Relaxed point defects in Sr2ZnMgSb2F2 (P-4m2)

Each is one defect in a periodic cell, named by the atoms that it adds and removes. Nearby atoms may have rearranged, and its site needn't be the most stable one. Unless it was free, the lattice is the bulk crystal's, which may come from another functional.

Sr in place of one Sb atom (F12Mg6Sb11Sr13Zn6, charge +3), loosely relaxed in r2SCAN:
48
Lattice="-4.3619 8.7239 0 0 -4.3619 -9.5114 -8.7239 -8.7239 0" pbc="T T T"
F -8.623 -8.764 -9.475
F -4.433 -8.738 -9.431
F -8.633 -4.379 -9.44
F -4.469 -4.336 -9.447
F -6.551 -2.225 -9.404
F -10.858 -2.137 -9.433
F -2.188 -2.156 -9.345
Sr -8.655 -10.887 -8.15
Sr -8.605 -6.559 -8.213
Sr -4.441 -6.538 -8.206
Sr -8.702 -2.2 -8.08
Sr -4.436 -2.2 -8.091
Sr -4.382 2.189 -8.089
Sb -10.882 -4.438 -6.575
Sb -2.193 -4.394 -6.605
Sb -2.201 0.079 -6.591
Sb -6.51 -8.692 -6.498
Sb -6.523 0.048 -6.494
Sb -6.545 -4.414 -6.403
Zn -10.875 -2.213 -4.998
Zn -2.211 -2.161 -5.046
Mg -8.737 -8.969 -4.912
Mg -4.365 4.618 -4.924
Zn -6.547 -2.196 -4.793
Zn -6.524 2.244 -4.769
Zn -2.18 2.175 -4.752
Zn -6.534 -6.605 -4.686
Mg -8.75 -4.512 -4.716
Mg -4.325 -4.352 -4.745
Mg -8.71 -0.023 -4.742
Mg -4.34 0.125 -4.743
Sb -8.84 -2.261 -3.06
Sb -4.193 -2.108 -3.075
Sb -4.363 2.47 -3.07
Sb -8.738 -6.845 -3.038
Sb -8.684 2.178 -3.04
Sr -4.398 6.56 -1.98
Sr -6.51 -4.374 -1.295
Sr -6.546 0.002 -1.292
Sr -10.679 -4.548 -1.185
Sr -10.662 0.179 -1.182
Sr -2.421 0.208 -1.167
Sr -6.766 4.16 -1.159
F -11.177 -2.186 -0.468
F -4.38 4.666 -0.371
F -6.305 6.558 -0.401
F -4.371 8.431 -0.363
F -6.517 -2.175 -0.071

Sr in place of one Sb atom (F12Mg6Sb11Sr13Zn6, charge +5), relaxed in r2SCAN:
48
Lattice="-4.3619 8.7239 0 0 -4.3619 -9.5114 -8.7239 -8.7239 0" pbc="T T T"
F -8.624 -8.769 -9.438
F -4.445 -8.729 -9.408
F -8.634 -4.392 -9.418
F -4.464 -4.353 -9.431
F -6.553 -2.223 -9.401
F -10.864 -2.146 -9.394
F -2.192 -2.157 -9.31
Sr -8.604 -6.559 -8.251
Sr -4.451 -6.537 -8.212
Sr -8.657 -10.896 -8.14
Sr -8.688 -2.199 -8.109
Sr -4.461 -2.206 -8.122
Sr -4.402 2.193 -8.136
Sb -2.251 -4.356 -6.554
Sb -2.262 0.096 -6.57
Sb -10.833 -4.455 -6.522
Sb -6.545 0.095 -6.507
Sb -6.485 -8.745 -6.449
Sb -6.541 -4.464 -6.419
Zn -10.524 -2.244 -5.072
Zn -2.522 -2.124 -5.141
Mg -8.762 -8.567 -5.013
Mg -4.371 4.245 -5.007
Zn -6.526 -2.188 -4.926
Mg -8.692 -4.572 -4.682
Mg -4.379 -4.389 -4.694
Mg -8.661 0.012 -4.689
Mg -4.405 0.186 -4.721
Zn -6.578 2.241 -4.708
Zn -6.479 -6.604 -4.622
Zn -2.204 2.171 -4.642
Sb -4.218 -2.084 -3.068
Sb -8.773 -2.291 -3.04
Sb -8.678 2.182 -2.966
Sb -4.386 2.45 -2.956
Sb -8.73 -6.819 -2.921
Sr -4.375 6.58 -2.032
Sr -6.51 -4.394 -1.253
Sr -6.545 -0.007 -1.254
Sr -10.653 0.186 -1.153
Sr -10.682 -4.546 -1.139
Sr -2.421 0.213 -1.142
Sr -6.771 4.183 -1.129
F -11.166 -2.172 -0.5
F -6.287 6.577 -0.457
F -4.374 4.714 -0.401
F -4.364 8.412 -0.363
F -6.518 -2.196 -0.052

Sr in place of one Sb atom (F12Mg6Sb11Sr13Zn6, charge -1), loosely relaxed in r2SCAN:
48
Lattice="-4.3619 8.7239 0 0 -4.3619 -9.5114 -8.7239 -8.7239 0" pbc="T T T"
F -8.665 -8.749 -9.469
F -6.558 -6.52 -9.483
F -6.579 -2.194 -9.486
F -2.113 -2.166 -9.503
F -8.787 -0.055 -9.473
Sr -8.698 -6.559 -8.156
Sr -4.415 -6.554 -8.224
Sr -4.344 -2.154 -8.236
Sr -8.691 -10.891 -8.105
Sr -8.773 -2.203 -8.115
Sr -4.299 2.104 -7.986
Sb -2.18 -4.478 -6.752
Sb -10.906 -4.4 -6.632
Sb -6.591 -8.746 -6.454
Sb -6.533 -4.319 -6.507
Sb -2.157 -0.067 -6.463
Sb -6.517 -0.03 -6.496
Zn -10.878 -6.514 -4.878
Zn -6.583 -6.515 -4.87
Mg -4.208 -4.23 -4.878
Zn -6.477 2.241 -4.886
Mg -8.813 -4.252 -4.823
Mg -8.753 -0.042 -4.805
Mg -4.428 4.719 -4.821
Zn -6.535 -2.192 -4.743
Mg -4.306 -0.011 -4.718
Mg -8.749 -8.941 -4.491
Zn -11.186 -2.064 -4.239
Zn -1.91 -2.036 -4.125
Sb -8.718 2.217 -3.186
Sb -8.681 -6.476 -3.12
Sb -4.347 2.332 -3.112
Sb -8.661 -2.153 -3.016
Sb -4.446 -2.183 -3.001
Sr -4.35 6.353 -1.82
Sr -10.607 -4.529 -1.365
Sr -2.32 0.13 -1.356
Sr -10.749 0.154 -1.361
Sr -6.812 4.145 -1.355
Sr -6.551 -4.344 -1.293
Sr -6.563 0.007 -1.294
F -11.08 -2.269 -0.362
F -6.355 6.427 -0.404
F -4.347 8.385 -0.404
F -4.354 4.453 -0.194
F -6.537 -6.516 -0.001
F -8.701 0.009 -0.012
F -4.42 0.027 -0.04

Sr in place of one Sb atom (F12Mg6Sb11Sr13Zn6, charge -3), loosely relaxed in r2SCAN:
48
Lattice="-4.3619 8.7239 0 0 -4.3619 -9.5114 -8.7239 -8.7239 0" pbc="T T T"
F -8.684 -8.742 -9.499
F -2.121 -2.168 -9.492
Sr -4.401 -6.556 -8.337
Sr -8.743 -6.509 -8.249
Sr -4.349 -2.137 -8.227
Sr -8.695 -10.869 -8.076
Sr -8.774 -2.173 -8.118
Sr -4.239 2.035 -7.93
Sb -2.165 -4.54 -6.834
Sb -6.574 -8.584 -6.694
Sb -10.952 -4.367 -6.62
Sb -6.548 -4.278 -6.517
Sb -6.539 -0.051 -6.468
Sb -2.111 -0.076 -6.427
Zn -6.602 -6.486 -4.95
Mg -4.117 -4.192 -4.903
Zn -6.511 2.198 -4.903
Zn -10.873 -6.513 -4.849
Mg -8.86 -4.233 -4.776
Mg -8.944 -0.104 -4.822
Zn -6.529 -2.198 -4.732
Mg -4.282 -0.058 -4.691
Mg -4.553 4.763 -4.711
Mg -8.47 -9.073 -4.498
Zn -11.146 -2.453 -3.912
Zn -1.893 -1.813 -3.942
Sb -8.657 -6.519 -3.151
Sb -8.756 2.211 -3.242
Sb -4.386 2.279 -3.139
Sb -4.479 -2.214 -2.977
Sb -8.592 -2.109 -2.972
Sr -4.359 6.375 -1.779
Sr -6.804 4.145 -1.46
Sr -10.634 -4.559 -1.4
Sr -10.747 0.165 -1.359
Sr -6.566 -4.336 -1.277
Sr -6.558 0.065 -1.347
Sr -2.323 0.106 -1.294
F -6.411 6.369 -0.377
F -4.326 8.408 -0.389
F -11.023 -2.268 -0.274
F -4.324 4.451 -0.168
F -6.574 -2.077 -0.063
F -4.464 0.063 -0.054
F -6.546 -6.499 -0.008
F -8.692 0.071 -0.033
F -6.575 2.203 -0.008
F -8.759 4.283 -0.032

Sr in place of one Sb atom (F12Mg6Sb11Sr13Zn6, charge +2, atomic moments summing to 0.4 μB), loosely relaxed in r2SCAN:
48
Lattice="-4.3619 8.7239 0 0 -4.3619 -9.5114 -8.7239 -8.7239 0" pbc="T T T"
F -8.634 -8.771 -9.485
F -4.467 -4.345 -9.452
F -10.853 -2.14 -9.454
F -4.419 -8.734 -9.447
F -8.629 -4.375 -9.445
F -6.54 -2.211 -9.418
F -2.194 -2.167 -9.392
Sr -8.666 -10.909 -8.175
Sr -8.63 -6.562 -8.193
Sr -4.444 -6.542 -8.181
Sr -8.705 -2.194 -8.077
Sr -4.423 -2.225 -8.072
Sr -4.369 2.192 -8.101
Sb -10.875 -4.4 -6.562
Sb -2.199 -4.377 -6.595
Sb -2.223 0.03 -6.604
Sb -6.515 -8.726 -6.492
Sb -6.526 0.032 -6.507
Sb -6.55 -4.401 -6.4
Mg -8.762 -8.998 -4.911
Mg -4.365 4.647 -4.894
Mg -4.316 -4.335 -4.762
Zn -10.988 -2.206 -4.771
Zn -2.088 -2.17 -4.803
Mg -8.712 -0.048 -4.763
Mg -4.341 0.091 -4.77
Zn -6.52 2.233 -4.823
Zn -2.191 2.167 -4.826
Zn -6.552 -6.606 -4.709
Mg -8.762 -4.481 -4.728
Zn -6.53 -2.19 -4.72
Sb -8.752 -6.83 -3.061
Sb -4.292 -2.109 -3.064
Sb -8.68 2.172 -3.076
Sb -4.363 2.436 -3.1
Sb -8.767 -2.259 -3.049
Sr -4.366 6.593 -2.011
Sr -6.508 -4.361 -1.292
Sr -6.545 -0.002 -1.29
Sr -10.685 -4.537 -1.219
Sr -10.645 0.181 -1.208
Sr -2.438 0.192 -1.214
Sr -6.749 4.176 -1.193
F -11.148 -2.171 -0.448
F -4.366 4.694 -0.426
F -6.3 6.568 -0.442
F -4.362 8.458 -0.36
F -6.527 -2.176 -0.031

Sr in place of one Sb atom (F12Mg6Sb11Sr13Zn6, charge +4, atomic moments summing to 0.3 μB), relaxed in r2SCAN:
48
Lattice="-4.3619 8.7239 0 0 -4.3619 -9.5114 -8.7239 -8.7239 0" pbc="T T T"
F -8.623 -8.767 -9.457
F -4.435 -8.731 -9.421
F -8.627 -4.388 -9.423
F -4.473 -4.347 -9.431
F -6.545 -2.226 -9.404
F -10.857 -2.137 -9.414
F -2.196 -2.156 -9.325
Sr -8.658 -10.903 -8.162
Sr -8.607 -6.562 -8.227
Sr -4.442 -6.54 -8.206
Sr -8.689 -2.197 -8.099
Sr -4.451 -2.211 -8.092
Sr -4.394 2.196 -8.101
Sb -2.231 -4.381 -6.581
Sb -2.232 0.087 -6.589
Sb -6.501 -8.709 -6.48
Sb -10.854 -4.446 -6.547
Sb -6.545 0.065 -6.49
Sb -6.549 -4.448 -6.405
Zn -10.665 -2.222 -5.061
Zn -2.35 -2.148 -5.087
Mg -8.763 -8.8 -4.947
Zn -6.546 -2.193 -4.854
Mg -4.372 4.47 -4.941
Mg -8.722 -4.544 -4.688
Mg -4.351 -4.374 -4.716
Mg -8.689 0 -4.712
Mg -4.371 0.15 -4.731
Zn -6.556 2.236 -4.742
Zn -2.19 2.174 -4.699
Zn -6.512 -6.606 -4.638
Sb -4.199 -2.096 -3.061
Sb -8.743 -6.836 -2.972
Sb -8.824 -2.271 -3.036
Sb -8.674 2.173 -2.995
Sb -4.375 2.45 -3.012
Sr -4.386 6.588 -1.996
Sr -6.507 -4.383 -1.275
Sr -6.544 -0.003 -1.276
Sr -10.691 -4.544 -1.152
Sr -10.651 0.184 -1.16
Sr -2.429 0.213 -1.149
Sr -6.758 4.174 -1.142
F -11.172 -2.169 -0.45
F -4.376 4.706 -0.387
F -6.298 6.575 -0.405
F -4.369 8.437 -0.342
F -6.517 -2.187 -0.057

Sr in place of one Sb atom (F12Mg6Sb11Sr13Zn6, charge -2, atomic moments summing to 0.3 μB), loosely relaxed in r2SCAN:
48
Lattice="-4.3619 8.7239 0 0 -4.3619 -9.5114 -8.7239 -8.7239 0" pbc="T T T"
F -8.681 -8.745 -9.488
F -2.111 -2.161 -9.506
Sr -4.401 -6.558 -8.305
Sr -4.343 -2.13 -8.252
Sr -8.737 -6.525 -8.215
Sr -8.696 -10.877 -8.085
Sr -8.775 -2.18 -8.118
Sr -4.247 2.082 -7.94
Sb -2.168 -4.532 -6.821
Sb -6.577 -8.646 -6.596
Sb -10.944 -4.356 -6.553
Sb -6.523 -4.29 -6.525
Sb -6.526 -0.048 -6.483
Sb -2.119 -0.068 -6.435
Zn -6.58 -6.504 -4.937
Mg -4.137 -4.193 -4.9
Zn -6.499 2.203 -4.9
Zn -10.874 -6.518 -4.84
Mg -8.785 -4.259 -4.807
Mg -8.841 -0.077 -4.843
Zn -6.53 -2.198 -4.749
Mg -4.287 -0.047 -4.702
Mg -4.575 4.736 -4.731
Mg -8.62 -9.027 -4.502
Zn -11.171 -2.316 -4.072
Zn -1.916 -1.912 -3.95
Sb -8.744 2.215 -3.229
Sb -8.652 -6.512 -3.131
Sb -4.371 2.295 -3.114
Sb -4.498 -2.205 -2.974
Sb -8.624 -2.133 -3.001
Sr -4.349 6.372 -1.779
Sr -10.619 -4.545 -1.4
Sr -10.744 0.17 -1.38
Sr -6.811 4.151 -1.437
Sr -6.565 -4.339 -1.28
Sr -6.568 0.041 -1.325
Sr -2.319 0.111 -1.316
F -6.401 6.392 -0.391
F -4.319 8.403 -0.391
F -11.026 -2.252 -0.291
F -4.315 4.461 -0.169
F -4.45 0.047 -0.053
F -6.544 -6.513 -0.004
F -6.578 -2.107 -0.026
F -8.712 0.047 -0.02
F -6.583 2.194 -0.002
F -8.774 4.293 -0.013

Mg in place of one F atom (F11Mg7Sb12Sr12Zn6, charge +1), loosely relaxed in r2SCAN:
48
Lattice="-4.3619 8.7239 0 0 -4.3619 -9.5114 -8.7239 -8.7239 0" pbc="T T T"
F -6.51 -2.164 -9.494
F -8.729 -0.028 -9.497
F -8.796 -8.658 -9.401
Mg -11.691 -3.1 -9.374
F -2.151 -2.108 -9.399
Sr -4.34 -6.528 -8.263
Sr -4.331 2.172 -8.292
Sr -8.738 -6.47 -8.245
Sr -8.611 -2.175 -8.192
Sr -4.373 -2.157 -8.224
Sr -9.167 -10.428 -7.627
Sb -10.909 -4.283 -6.629
Sb -6.484 0.069 -6.558
Sb -6.553 -8.629 -6.457
Sb -6.506 -4.41 -6.543
Sb -2.195 -4.349 -6.526
Sb -2.299 0.268 -6.297
Mg -8.729 -4.508 -4.87
Zn -10.865 -2.174 -4.862
Zn -6.44 -2.201 -4.933
Mg -4.355 -4.382 -4.764
Mg -8.634 0.015 -4.836
Zn -6.544 2.224 -4.752
Mg -4.346 4.326 -4.826
Mg -8.731 -8.584 -4.657
Zn -6.48 -6.514 -4.69
Zn -2.253 -2.132 -4.739
Mg -4.466 0.058 -4.638
Zn -10.854 -6.401 -4.504
Sb -8.545 -2.316 -3.231
Sb -4.37 6.515 -3.13
Sb -4.377 -2.2 -3.032
Sb -8.664 2.169 -3.007
Sb -4.388 2.239 -2.95
Sb -8.581 -6.486 -2.827
Sr -10.565 -0.458 -1.877
Sr -10.875 -4.386 -1.298
Sr -6.496 0.001 -1.263
Sr -6.527 4.381 -1.258
Sr -6.538 -4.296 -1.226
Sr -2.164 0.032 -1.248
F -10.845 -2.179 -0.129
F -12.996 -0.131 -0.138
F -8.711 -0.065 -0.133
F -6.53 -2.15 -0.005
F -2.154 -2.145 -0.044
F -4.334 0.014 -0.015
F -4.32 4.366 -0.001

Mg in place of one F atom (F11Mg7Sb12Sr12Zn6, charge +3), loosely relaxed in r2SCAN:
48
Lattice="-4.3619 8.7239 0 0 -4.3619 -9.5114 -8.7239 -8.7239 0" pbc="T T T"
F -11.118 -2.642 -9.48
F -8.929 -4.408 -9.405
Mg -10.675 -4.289 -8.678
Sr -4.374 -6.546 -8.263
Sr -4.376 -2.19 -8.306
Sr -8.891 -10.693 -8.103
Sr -8.491 -6.697 -8.065
Sr -8.551 -2.014 -8.104
Sr -4.536 2.018 -8.143
Sb -2.176 -4.347 -6.644
Sb -6.563 -4.367 -6.549
Sb -6.532 -0.024 -6.526
Sb -2.25 0.104 -6.549
Sb -6.525 -8.799 -6.44
Sb -11.002 -4.393 -6.133
Mg -4.344 -4.353 -4.878
Zn -2.235 -2.156 -4.871
Zn -6.563 2.175 -4.86
Mg -8.819 -8.722 -4.824
Zn -6.538 -6.518 -4.807
Zn -6.527 -2.214 -4.771
Mg -8.638 -0.028 -4.781
Mg -4.405 -0.016 -4.758
Mg -8.642 -4.383 -4.724
Mg -4.589 4.355 -4.682
Zn -10.945 -2.175 -4.625
Zn -2.259 2.085 -4.593
Sb -4.372 -2.225 -3.09
Sb -8.694 2.221 -3.11
Sb -8.764 -6.568 -3.015
Sb -8.68 -2.221 -3.007
Sb -4.487 2.157 -3.017
Sb -4.498 6.559 -3.039
Sr -10.89 0.009 -2.129
Sr -10.955 -4.435 -1.392
Sr -2.397 -0.017 -1.405
Sr -6.554 -4.374 -1.325
Sr -6.584 4.366 -1.293
Sr -6.603 -0.021 -1.249
F -11.461 -1.346 -0.091
F -2.173 2.165 -0.058
F -4.359 4.363 -0.059
F -4.427 -4.405 -0.021
F -8.768 -4.331 -0.016
F -6.536 -2.221 -0.012
F -2.204 -2.138 -0.04
F -4.439 -0.032 -0.038
F -6.574 2.194 -0.012

Mg in place of one Sb atom (F12Mg7Sb11Sr12Zn6, charge +1), loosely relaxed in r2SCAN:
48
Lattice="-4.3619 8.7239 0 0 -4.3619 -9.5114 -8.7239 -8.7239 0" pbc="T T T"
F -8.701 -8.779 -9.481
F -4.382 -8.728 -9.481
F -6.537 -6.543 -9.462
F -8.701 -4.382 -9.48
F -4.382 -4.328 -9.493
F -10.873 -2.205 -9.495
F -2.163 -2.172 -9.508
F -6.544 -2.138 -9.494
Sr -4.371 -2.118 -8.252
Sr -8.698 -10.968 -8.243
Sr -8.711 -6.568 -8.232
Sr -4.36 -6.517 -8.221
Sr -8.709 -2.184 -8.184
Sr -4.358 2.18 -8.217
Sb -6.492 -8.782 -6.477
Sb -10.842 -4.36 -6.483
Sb -6.536 -4.375 -6.502
Sb -6.548 0.048 -6.514
Sb -2.201 -4.277 -6.449
Sb -2.208 -0.052 -6.442
Mg -8.693 -8.729 -4.899
Mg -4.329 4.343 -4.904
Zn -6.513 -6.573 -4.783
Zn -6.552 -2.173 -4.795
Zn -6.564 2.216 -4.77
Zn -2.174 2.161 -4.763
Mg -8.681 -4.411 -4.74
Mg -4.398 -4.318 -4.725
Mg -8.695 -0.039 -4.74
Mg -4.407 0.044 -4.733
Zn -10.917 -2.208 -4.511
Zn -2.233 -2.166 -4.473
Mg -4.39 6.532 -3.067
Sb -8.701 -6.691 -3.036
Sb -8.636 -2.227 -3.018
Sb -4.491 -2.135 -2.988
Sb -8.716 2.175 -3.039
Sb -4.365 2.323 -3.029
Sr -10.79 -4.411 -1.273
Sr -10.782 0.025 -1.266
Sr -2.279 0.042 -1.273
Sr -6.656 4.352 -1.26
Sr -6.524 -4.379 -1.232
Sr -6.552 0.013 -1.23
F -10.933 -2.201 -0.079
F -2.153 -2.146 -0.06
F -4.345 4.482 -0.133
F -4.361 8.615 -0.118

Mg in place of one Sb atom (F12Mg7Sb11Sr12Zn6, charge +3), loosely relaxed in r2SCAN:
48
Lattice="-4.3619 8.7239 0 0 -4.3619 -9.5114 -8.7239 -8.7239 0" pbc="T T T"
F -8.69 -8.775 -9.464
F -8.695 -4.374 -9.461
F -4.395 -4.338 -9.469
F -6.55 -2.171 -9.461
F -8.747 -0.004 -9.458
F -10.874 -2.182 -9.432
F -2.176 -2.166 -9.409
Sr -8.693 -6.555 -8.304
Sr -4.369 -6.528 -8.257
Sr -4.378 2.174 -8.26
Sr -8.692 -10.939 -8.187
Sr -8.691 -2.189 -8.193
Sr -4.412 -2.144 -8.223
Sb -6.501 -8.717 -6.461
Sb -10.86 -4.432 -6.452
Sb -6.537 -4.416 -6.45
Sb -2.226 -4.362 -6.489
Sb -6.547 0.051 -6.468
Sb -2.207 0.064 -6.468
Mg -8.704 -8.436 -4.966
Zn -10.585 -2.211 -5.019
Zn -2.491 -2.15 -5.045
Mg -4.382 4.092 -4.965
Zn -6.549 -2.186 -4.824
Zn -6.459 -6.537 -4.652
Mg -8.67 -4.481 -4.688
Mg -4.395 -4.379 -4.681
Mg -8.682 0.012 -4.673
Mg -4.411 0.107 -4.704
Zn -6.609 2.183 -4.687
Zn -2.187 2.176 -4.578
Mg -4.364 6.553 -3.428
Sb -8.776 -2.254 -3.016
Sb -4.291 -2.121 -3.04
Sb -8.702 -6.673 -2.915
Sb -8.705 2.184 -2.939
Sb -4.386 2.304 -2.925
Sr -10.835 -4.422 -1.168
Sr -6.52 -4.386 -1.232
Sr -10.82 0.041 -1.174
Sr -6.541 -0.004 -1.243
Sr -2.246 0.068 -1.164
Sr -6.627 4.328 -1.189
F -10.955 -2.194 -0.065
F -2.128 -2.158 -0.076
F -4.366 4.42 -0.051
F -6.524 -2.185 -0.027
F -4.36 8.667 -0.033

Mg in place of one Sb atom (F12Mg7Sb11Sr12Zn6, charge -3), loosely relaxed in r2SCAN:
48
Lattice="-4.3619 8.7239 0 0 -4.3619 -9.5114 -8.7239 -8.7239 0" pbc="T T T"
F -8.72 -12.967 -9.455
F -2.257 -6.589 -9.497
F -2.162 -2.179 -9.485
F -4.377 -0.136 -9.475
Sr -4.345 2.193 -8.348
Sr -4.384 -6.553 -8.244
Sr -8.719 -6.527 -8.229
Sr -8.741 -2.175 -8.209
Sr -4.336 -2.22 -8.177
Sr -8.72 -10.871 -8.103
Sb -6.548 -8.636 -6.567
Sb -10.895 -4.365 -6.566
Sb -2.174 -4.438 -6.556
Sb -2.18 0.056 -6.598
Sb -6.549 -4.314 -6.47
Sb -6.529 -0.036 -6.477
Zn -10.893 -6.537 -4.881
Zn -6.587 -6.534 -4.82
Mg -8.802 -4.278 -4.782
Mg -4.299 -4.342 -4.808
Mg -4.26 -0.094 -4.796
Mg -8.793 -0.043 -4.813
Zn -6.487 2.166 -4.806
Mg -8.745 -8.919 -4.692
Zn -6.535 -2.173 -4.678
Mg -4.345 4.526 -4.663
Zn -11.175 -2.201 -4.364
Zn -1.915 -2.227 -4.414
Sb -8.739 -6.5 -3.109
Sb -4.321 2.118 -3.099
Sb -8.728 2.179 -3.087
Sb -8.7 -2.157 -3.016
Sb -4.361 -2.229 -3.026
Mg -4.378 6.543 -2.693
Sr -10.911 -4.383 -1.28
Sr -6.559 -4.354 -1.298
Sr -10.921 0.038 -1.29
Sr -6.532 0.017 -1.339
Sr -2.157 0.007 -1.264
Sr -6.515 4.316 -1.303
F -6.535 -2.129 -0.056
F -6.535 -6.496 -0.005
F -8.713 -4.381 -0.024
F -10.803 -2.144 -0.049
F -8.693 0.036 -0.036
F -4.394 -0.006 -0.022
F -6.534 2.158 -0.003
F -8.731 4.322 -0.031

Mg in place of one Sb atom (F12Mg7Sb11Sr12Zn6, charge -2, atomic moments summing to 0.3 μB), relaxed in r2SCAN:
48
Lattice="-4.3619 8.7239 0 0 -4.3619 -9.5114 -8.7239 -8.7239 0" pbc="T T T"
F -8.723 -12.998 -9.453
F -2.259 -6.566 -9.473
F -10.802 -6.528 -9.508
F -6.54 -2.19 -9.51
F -2.166 -2.172 -9.485
F -4.379 -0.103 -9.474
Sr -4.357 2.188 -8.326
Sr -8.694 -6.541 -8.212
Sr -4.395 -6.548 -8.226
Sr -8.729 -2.184 -8.21
Sr -4.357 -2.205 -8.182
Sr -8.712 -10.885 -8.139
Sb -10.88 -4.368 -6.561
Sb -2.203 -4.409 -6.562
Sb -2.189 0.02 -6.565
Sb -6.522 -8.686 -6.541
Sb -6.544 -4.33 -6.467
Sb -6.545 -0.028 -6.475
Zn -10.899 -6.541 -4.861
Mg -8.731 -8.919 -4.782
Zn -6.565 -6.549 -4.796
Mg -8.774 -4.332 -4.769
Mg -4.315 -4.333 -4.786
Mg -8.763 -0.044 -4.78
Mg -4.307 -0.031 -4.776
Zn -6.509 2.189 -4.809
Mg -4.356 4.556 -4.798
Zn -6.535 -2.176 -4.676
Zn -1.969 -2.206 -4.552
Zn -11.115 -2.181 -4.499
Sb -8.735 -6.592 -3.093
Sb -8.721 2.175 -3.07
Sb -4.335 2.23 -3.095
Sb -8.708 -2.185 -3.019
Sb -4.349 -2.189 -3.03
Mg -4.374 6.548 -2.753
Sr -6.547 -4.364 -1.297
Sr -6.535 0.017 -1.327
Sr -6.544 4.344 -1.265
Sr -10.889 -4.372 -1.243
Sr -10.894 0.006 -1.247
Sr -2.181 0.006 -1.228
F -6.529 -6.514 -0.001
F -8.7 -4.392 -0.007
F -6.535 -2.148 -0.039
F -8.681 0.011 -0.021
F -4.406 0.005 -0.021
F -8.738 4.333 -0.016

Zn in place of one F atom (F11Mg6Sb12Sr12Zn7, charge +1), loosely relaxed in r2SCAN:
48
Lattice="-4.3619 8.7239 0 0 -4.3619 -9.5114 -8.7239 -8.7239 0" pbc="T T T"
F -8.729 -8.714 -9.455
F -6.54 -6.573 -9.497
F -8.648 -4.412 -9.486
F -4.447 -4.397 -9.471
F -6.543 -2.192 -9.467
F -2.203 -2.166 -9.466
F -8.737 -0.018 -9.487
F -4.357 -0.019 -9.508
F -6.546 -10.817 -9.397
Sr -4.346 2.172 -8.298
Sr -8.706 -6.559 -8.18
Sr -4.38 -6.573 -8.203
Sr -8.745 -2.199 -8.215
Sr -4.356 -2.185 -8.212
Sr -8.727 -10.658 -7.924
Sb -6.532 0.029 -6.583
Sb -10.943 -4.404 -6.491
Sb -6.535 -4.44 -6.489
Sb -2.161 -4.337 -6.513
Sb -6.528 -8.676 -6.376
Sb -2.221 0.054 -6.424
Zn -6.511 -2.207 -4.921
Mg -8.742 -4.449 -4.82
Mg -4.337 -4.407 -4.801
Mg -8.625 -0.007 -4.773
Mg -4.437 0.001 -4.76
Zn -6.526 2.199 -4.823
Mg -8.751 -8.707 -4.697
Zn -10.893 -2.193 -4.719
Zn -2.191 -2.175 -4.705
Zn -2.251 2.193 -4.694
Mg -4.384 4.388 -4.724
Zn -6.51 -6.55 -4.617
Sb -8.589 -2.286 -3.136
Sb -4.442 -2.237 -3.085
Sb -8.646 2.18 -3.014
Sb -4.441 2.191 -3.018
Sb -4.348 6.563 -2.955
Sb -8.786 -6.55 -2.948
Sr -10.439 -0.22 -1.554
Sr -2.58 -0.086 -1.465
Sr -10.894 -4.401 -1.239
Sr -6.544 -4.405 -1.225
Sr -6.532 -0.027 -1.244
Sr -6.557 4.352 -1.215
Zn -8.632 -8.185 -0.673
F -10.81 -2.192 -0.049
F -2.226 -2.134 -0.034

Zn in place of one F atom (F11Mg6Sb12Sr12Zn7, charge -1), loosely relaxed in r2SCAN:
48
Lattice="-4.3619 8.7239 0 0 -4.3619 -9.5114 -8.7239 -8.7239 0" pbc="T T T"
F -4.373 -4.413 -9.509
Zn -12.84 -4.115 -9.384
F -6.528 -2.22 -9.436
F -2.199 -1.973 -9.338
F -6.551 -10.143 -9.119
Sr -8.774 -2.105 -8.31
Sr -4.359 -6.564 -8.225
Sr -8.784 -6.454 -8.223
Sr -4.341 -2.224 -8.188
Sr -4.395 1.922 -8.195
Sr -8.751 -10.324 -8.022
Sb -11.068 -4.196 -7.071
Sb -2.109 -4.41 -6.56
Sb -6.633 -4.448 -6.452
Sb -6.558 -0.01 -6.508
Sb -6.577 -8.457 -6.33
Sb -2.177 0.178 -6.268
Zn -10.936 -2.177 -5.076
Mg -9.088 -4.646 -4.923
Mg -4.332 -4.484 -4.854
Zn -6.536 -2.265 -4.88
Mg -4.093 4.144 -4.906
Zn -2.123 -2.233 -4.841
Mg -8.688 0.01 -4.753
Zn -6.542 2.196 -4.766
Mg -4.428 -0.019 -4.71
Mg -8.711 -8.622 -4.554
Zn -6.609 -6.446 -4.458
Zn -10.811 -6.502 -4.27
Sb -8.727 -2.379 -3.307
Sb -4.293 6.394 -3.197
Sb -4.36 -2.286 -3.143
Sb -4.498 2.09 -2.934
Sb -8.667 2.154 -2.949
Sb -8.554 -6.714 -2.516
Sr -10.604 -0.385 -1.632
Sr -10.91 -4.453 -1.407
Sr -6.536 -4.245 -1.363
Sr -2.328 -0.173 -1.398
Sr -6.509 -0.031 -1.26
Sr -6.532 4.305 -1.31
F -8.795 -4.117 -0.062
F -10.93 -2.3 -0.102
F -8.679 -0.08 -0.139
F -6.586 6.432 -0.06
F -4.301 -4.297 -0.04
F -6.534 -2.158 -0.037
F -4.378 4.254 -0.021
